Relaxed structures from a DFT study of interstitial Cu in GaAlAs2 (P-4m2)

They can include metastable forms and reference structures, such as a clean host or a free molecule. Learned potentials proposed many of the starting structures, and made any amorphous part.

A periodic cell (Al12As24CuGa12, charge +1), relaxed in r2SCAN:
49
Lattice="-4.0142 -8.0284 -5.6691 4.0142 -8.0284 5.6691 -8.0284 4.0142 5.6691" pbc="T T T"
Al -2.025 -10.058 -2.773
Al -6.03 -6.022 -2.821
Al -2.022 -6.04 -2.807
As -2.014 -12.067 -1.392
As -6.011 -8.008 -1.39
As -2.013 -8.038 -1.403
As -6.009 -4.019 -1.413
As -2.028 -4.026 -1.413
Ga -0.015 -12.053 0.032
Ga -4.02 -12.047 0.025
Ga -8.001 -8.052 0.038
Ga -0.012 -8.052 0.03
Ga -4.006 -8.039 0.034
Ga -0.046 -4.077 0.028
Ga -7.977 -3.98 0.028
Ga -4.018 -4.015 0.031
Cu -10.027 -5.659 0.242
As -0.004 -14.063 1.445
As -0.009 -10.053 1.448
As -4.005 -10.043 1.445
As -4.011 -6.022 1.44
As -4.023 -1.999 1.444
As -0.006 -6.056 1.455
As -7.978 -6.046 1.493
As -0.065 -2.056 1.459
As -8.036 -1.992 1.459
Al 2 -10.052 2.848
Al -6.015 -9.922 2.82
Al -2.008 -10.028 2.866
Al -5.953 -5.963 2.921
Al -2.013 -6.023 2.862
Al 1.999 -6.033 2.864
Al -6.022 -1.97 2.862
Al -2.07 -1.992 2.914
As -6.017 -11.971 4.205
As 1.986 -8.05 4.251
As -6.028 -7.984 4.293
As -2.009 -8.026 4.27
As -6.021 -3.956 4.296
As -2.007 -4.02 4.272
As -6.029 0.058 4.3
Ga -4.004 -8.024 5.693
Ga -0.006 -8.028 5.69
Ga 3.97 -8.008 5.674
Ga -4.003 -4.02 5.701
As -4.022 -6.025 7.113
As 0.001 -6.024 7.105
As -4.023 -2.02 7.125
Al -2.006 -5.987 8.494

A periodic cell (Al12As24CuGa12, atomic moments summing to 0.4 μB), relaxed in r2SCAN:
49
Lattice="-4.0142 -8.0284 -5.6691 4.0142 -8.0284 5.6691 -8.0284 4.0142 5.6691" pbc="T T T"
Al -5.978 -6.05 -2.847
As -1.995 -4.04 -1.452
As -1.972 -12.044 -1.448
As -5.956 -8.057 -1.445
As -1.973 -8.066 -1.439
As -6 -4.057 -1.421
Ga -3.969 -12.052 -0.016
Ga -7.955 -8.022 -0.008
Ga -3.971 -8.026 0.012
Ga -8.001 -4.033 -0.006
Ga -3.985 -4.03 -0.017
Ga 0.029 -8.194 0.12
As 0.01 -14.127 1.368
As -3.973 -10.048 1.412
As 0.039 -6.105 1.439
As -7.974 -6.027 1.424
As -3.963 -6.021 1.424
As 0.048 -2.116 1.364
As -7.971 -2.018 1.413
As -3.927 -2.023 1.384
As 0.025 -10.192 1.473
Al -5.975 -10.034 2.832
Al -10.004 -6.043 2.795
Al -5.971 -6.018 2.832
Al -10.051 -2.005 2.781
Al -5.897 -1.977 2.811
Al -1.928 -2.038 2.814
Al -1.997 -10.074 2.861
Al -1.963 -6.035 2.852
Cu -7.982 -2.445 4.067
As -5.984 -12.042 4.232
As -5.979 -8.03 4.232
As -1.964 -8.049 4.236
As 2.052 -8.046 4.217
As -1.972 -4.025 4.246
As -5.931 0.032 4.221
As -5.967 -4.023 4.256
Ga -7.996 -8.11 5.631
Ga 0.053 -8.037 5.643
Ga -7.974 -0.165 5.578
Ga -3.971 -8.039 5.651
Ga -3.959 -4.017 5.698
Ga -7.993 3.922 5.65
As -3.968 -6.039 7.088
As 0.054 -6.032 7.064
As -3.965 -1.999 7.085
Al -5.969 -6.043 8.506
Al -1.944 -6 8.484
Al -5.967 -2.018 8.502

A periodic cell (Al12As24CuGa12, charge +1), relaxed in HSE06:
49
Lattice="-4.0142 -8.0284 -5.6691 4.0142 -8.0284 5.6691 -8.0284 4.0142 5.6691" pbc="T T T"
Cu -4.008 -8.027 -2.826
Al -6.039 -6.009 -2.836
As -2.022 -12.049 -1.428
As -6.06 -8.029 -1.395
As -1.967 -8.032 -1.387
As -6.018 -4.013 -1.427
As -2.027 -4.016 -1.43
Ga -4.015 -8.033 0.047
Ga -8.023 -4.012 -0.01
Ga -4.023 -4.006 0.004
As -0.007 -14.02 1.385
As -4.014 -10.051 1.427
As 0.001 -10.042 1.44
As -8.021 -6.005 1.425
As -4.011 -6.008 1.42
As 0 -6.019 1.442
As -8.026 -2.014 1.413
As -4.013 -2.001 1.415
As 0.001 -2.036 1.386
Al -6.019 -10.038 2.834
Al -2.014 -10.033 2.843
Al -10.022 -6.031 2.836
Al -6.013 -6.028 2.834
Al -2.016 -6.023 2.843
Al -10.023 -2.005 2.828
Al -6.021 -2.01 2.824
Al -2.019 -2.019 2.833
As -6.009 -12.043 4.236
As -6.005 -8.034 4.238
As -2.011 -8.028 4.243
As 1.989 -8.035 4.235
As -6.004 -4.015 4.229
As -1.998 -4.015 4.243
As -6.021 0.006 4.222
Ga -8.023 -7.961 5.612
Ga -8.033 -0.071 5.615
Ga -4.008 -8.029 5.674
Ga -0.008 -8.031 5.664
Ga -7.942 -4.015 5.72
Ga -4.004 -4.024 5.66
Ga -0.004 -4.02 5.675
Ga -4.089 -0.001 5.726
As -4.01 -6.023 7.084
As -0.002 -6.03 7.081
As -4.009 -2.026 7.091
Al -6.005 -6.024 8.5
Al -2.005 -6.01 8.491
Al -6.008 -2.012 8.506
Ga -4.016 -4.012 11.287

A periodic cell (Al12As24CuGa12, net moment 1 μB), relaxed in HSE06:
49
Lattice="-4.0142 -8.0284 -5.6691 4.0142 -8.0284 5.6691 -8.0284 4.0142 5.6691" pbc="T T T"
Al -2.03 -10.009 -2.829
Cu -4.032 -8.026 -2.818
Al -6.007 -6.046 -2.833
As -2.014 -4.035 -1.463
As -2.008 -12.022 -1.439
As -6.088 -8.032 -1.362
As -1.976 -8.02 -1.371
As -6.01 -4.024 -1.438
Ga -4.001 -12.048 -0.004
Ga -4.027 -8.028 0.05
Ga -8.024 -4.015 -0.023
Ga -3.997 -4.008 -0.017
As -0.003 -14.012 1.366
As -4.015 -10.051 1.429
As 0.001 -10.038 1.431
As -8.053 -5.982 1.441
As -4.017 -5.997 1.423
As -0.002 -6.014 1.436
As -8.029 -2.02 1.405
As -4.005 -2.022 1.423
As -0.003 -2.048 1.366
Al -6.022 -10.04 2.828
Al -2.008 -10.033 2.84
Al -6.024 -6.01 2.823
Al -2.013 -6.024 2.841
Al -10.039 -2.027 2.813
Al -6.018 -2.014 2.822
Al -1.994 -1.988 2.834
Al 1.997 -6.027 2.858
As -6.018 -12.045 4.23
As -5.987 -8.021 4.204
As -1.999 -8.03 4.246
As -6.019 -4.013 4.243
As -1.993 -4.006 4.234
As -5.996 -0.005 4.213
As 1.981 -8.04 4.25
Ga -7.992 -7.955 5.607
Ga -8.012 -0.076 5.6
Ga -4.003 -8.031 5.668
Ga -0.005 -8.039 5.691
Ga -7.966 -4.009 5.736
Ga -4.006 -4.023 5.658
Ga -4.085 -0.006 5.771
As -4.007 -6.022 7.082
As 0.016 -6.024 7.088
As -4.035 -2.051 7.119
Al -6.01 -6.023 8.497
Al -1.995 -6.019 8.489
Ga -4.022 -4.015 11.308

A periodic cell (Al12As24CuGa12, charge -1), relaxed in HSE06:
49
Lattice="-4.0142 -8.0284 -5.6691 4.0142 -8.0284 5.6691 -8.0284 4.0142 5.6691" pbc="T T T"
Al -2.032 -10.018 -2.781
Al -6.015 -5.986 -2.812
Al -2.012 -5.974 -2.758
As -2.022 -12.03 -1.393
As -6.03 -7.989 -1.404
As -2.011 -7.997 -1.387
As -5.965 -4.024 -1.379
As -2.007 -3.941 -1.395
Ga 0.002 -15.985 0.044
Ga -4.038 -12.002 -0.012
Ga -4.021 -7.961 0.014
Ga 0.012 -7.998 0.03
Ga -0.03 -11.963 0.052
Ga -3.976 -3.937 0.073
Ga -8.044 -4.096 0.183
As -4 -9.992 1.386
As 0.024 -5.963 1.423
As -0.004 -1.961 1.446
As 0.014 -13.99 1.458
As 0.023 -9.985 1.478
As -8.046 -6.116 1.489
As -4.013 -5.97 1.461
As -8.041 -2.055 1.542
As -4.022 -1.922 1.46
Al -1.973 -5.919 2.841
Al -6.076 -9.929 2.863
Al -1.962 -9.887 2.912
Al -6.032 -5.955 2.875
Al -6.023 -1.975 2.899
Al -2.012 -1.963 2.87
Cu -4.016 -10.828 3.782
As -6.056 -12.091 4.249
As -6.019 0.062 4.242
As 2.03 -7.993 4.268
As -6.12 -7.926 4.259
As -1.901 -7.856 4.265
As -6.002 -3.975 4.288
As -2.048 -3.957 4.271
Ga -3.999 -8.834 5.085
Ga 0.048 -7.922 5.717
Ga -4.032 -0.039 5.679
Ga -8.011 0.051 5.671
Ga -4.025 -4.125 5.771
As -4.033 -6.225 6.977
As -4.025 -2.044 7.076
As -0.014 -5.934 7.15
Al -2.123 -6.002 8.444
Al -5.916 -5.966 8.478
Al -6.001 -1.981 8.52

A periodic cell (Al12As24CuGa12, charge +1), relaxed in DD-RSH-CAM:
49
Lattice="-4.0142 -8.0284 -5.6691 4.0142 -8.0284 5.6691 -8.0284 4.0142 5.6691" pbc="T T T"
Cu -4.009 -8.027 -2.825
Al -6.046 -5.999 -2.836
As -2.019 -12.051 -1.433
As -6.071 -8.028 -1.399
As -1.956 -8.03 -1.393
As -6.019 -4.008 -1.429
As -2.024 -4.012 -1.437
Ga -4.015 -8.031 0.049
Ga -8.025 -4.012 -0.008
Ga -4.021 -4.011 0.004
As -0.003 -14.009 1.387
As -4.012 -10.049 1.433
As 0.003 -10.04 1.443
As -8.019 -6.01 1.427
As -4.011 -6.01 1.429
As 0.002 -6.019 1.446
As -8.02 -2.01 1.415
As -4.019 -2.005 1.417
As 0 -2.047 1.388
Al -6.019 -10.036 2.834
Al -2.011 -10.032 2.841
Al -10.014 -6.04 2.835
Al -6.014 -6.025 2.836
Al -2.013 -6.027 2.843
Al -10.012 -1.995 2.826
Al -6.02 -2.014 2.827
Al -2.03 -2.029 2.834
As -6.009 -12.043 4.229
As -6.006 -8.031 4.23
As -2.009 -8.031 4.239
As 1.99 -8.034 4.228
As -6.005 -4.016 4.229
As -2.001 -4.022 4.24
As -6.023 0.001 4.216
Ga -8.022 -7.957 5.612
Ga -8.033 -0.073 5.614
Ga -4.009 -8.026 5.672
Ga -0.007 -8.03 5.665
Ga -7.942 -4.014 5.724
Ga -4.005 -4.021 5.664
Ga -0.003 -4.018 5.675
Ga -4.092 -0.004 5.726
As -4.01 -6.023 7.089
As -0.005 -6.027 7.085
As -4.01 -2.023 7.099
Al -6.005 -6.023 8.498
Al -2.007 -6.013 8.493
Al -6.01 -2.013 8.506
Ga -4.016 -4.013 11.283

A periodic cell (Al12As24CuGa12, net moment 1 μB), relaxed in DD-RSH-CAM:
49
Lattice="-4.0142 -8.0284 -5.6691 4.0142 -8.0284 5.6691 -8.0284 4.0142 5.6691" pbc="T T T"
Al -2.014 -10.027 -2.831
Cu -4.035 -8.027 -2.82
Al -6.021 -6.037 -2.839
As -2.008 -4.024 -1.461
As -2.006 -12.034 -1.44
As -6.091 -8.031 -1.369
As -1.971 -8.023 -1.382
As -6.013 -4.02 -1.443
Ga -4.003 -12.046 -0.001
Ga -8.028 -4.012 -0.023
Ga -3.999 -4.011 -0.015
Ga -4.026 -8.025 0.059
As -0.001 -14.004 1.372
As -4.013 -10.049 1.436
As 0.003 -10.033 1.435
As -8.045 -5.984 1.441
As -4.016 -5.997 1.432
As -0.003 -6.021 1.44
As -0.004 -2.055 1.376
As -8.022 -2.017 1.408
As -4.014 -2.023 1.423
Al -6.022 -10.038 2.827
Al -2.005 -10.029 2.839
Al -6.023 -6.014 2.824
Al -2.011 -6.028 2.841
Al 2 -6.03 2.849
Al -10.024 -2.011 2.814
Al -6.018 -2.014 2.824
Al -2.01 -2 2.833
As -6.022 -12.044 4.221
As -5.988 -8.023 4.2
As -1.998 -8.03 4.243
As 1.983 -8.037 4.239
As -6.022 -4.015 4.237
As -2 -4.013 4.233
As -5.997 -0.006 4.212
Ga -7.99 -7.948 5.608
Ga -8.008 -0.08 5.606
Ga -4.002 -8.029 5.67
Ga -0.002 -8.038 5.689
Ga -7.966 -4.011 5.736
Ga -4.012 -4.023 5.662
Ga -4.085 -0.006 5.774
As -4.006 -6.023 7.088
As 0.005 -6.023 7.088
As -4.032 -2.049 7.121
Al -6.008 -6.02 8.494
Al -1.998 -6.022 8.492
Ga -4.025 -4.016 11.306

A periodic cell (Al12As24CuGa12, charge -1), relaxed in DD-RSH-CAM:
49
Lattice="-4.0142 -8.0284 -5.6691 4.0142 -8.0284 5.6691 -8.0284 4.0142 5.6691" pbc="T T T"
Al -2.035 -10.019 -2.777
Al -6.015 -5.978 -2.808
Al -2.011 -5.973 -2.758
As -2.022 -12.031 -1.395
As -6.031 -7.983 -1.41
As -2.01 -7.996 -1.394
As -5.96 -4.017 -1.373
As -2.006 -3.941 -1.4
Ga -0.005 -15.989 0.048
Ga -4.037 -11.995 -0.008
Ga -4.02 -7.955 0.008
Ga 0.013 -7.997 0.028
Ga -0.028 -11.965 0.052
Ga -3.97 -3.937 0.076
Ga -8.045 -4.105 0.186
As -4 -9.977 1.391
As 0.025 -5.963 1.425
As 0.013 -13.991 1.466
As 0.029 -9.986 1.48
As -8.048 -6.127 1.501
As -4.011 -5.969 1.466
As -8.041 -2.056 1.547
As -0.007 -1.964 1.454
As -4.023 -1.921 1.466
Al -1.97 -5.913 2.839
Al -6.085 -9.929 2.858
Al -1.954 -9.886 2.91
Al -6.031 -5.954 2.873
Al -6.022 -1.973 2.9
Al -2.014 -1.96 2.873
Cu -4.018 -10.836 3.774
As -6.065 -12.089 4.25
As -6.017 0.066 4.235
As 2.029 -7.997 4.259
As -6.117 -7.926 4.252
As -1.9 -7.851 4.258
As -6.001 -3.975 4.282
As -2.048 -3.954 4.269
Ga -3.995 -8.822 5.096
Ga 0.049 -7.922 5.718
Ga -4.032 -0.043 5.677
Ga -8.009 0.051 5.669
Ga -4.026 -4.138 5.769
As -4.032 -6.25 6.969
As -4.031 -2.053 7.076
As -0.016 -5.929 7.158
Al -2.127 -6 8.442
Al -5.912 -5.971 8.474
Al -6.004 -1.981 8.522
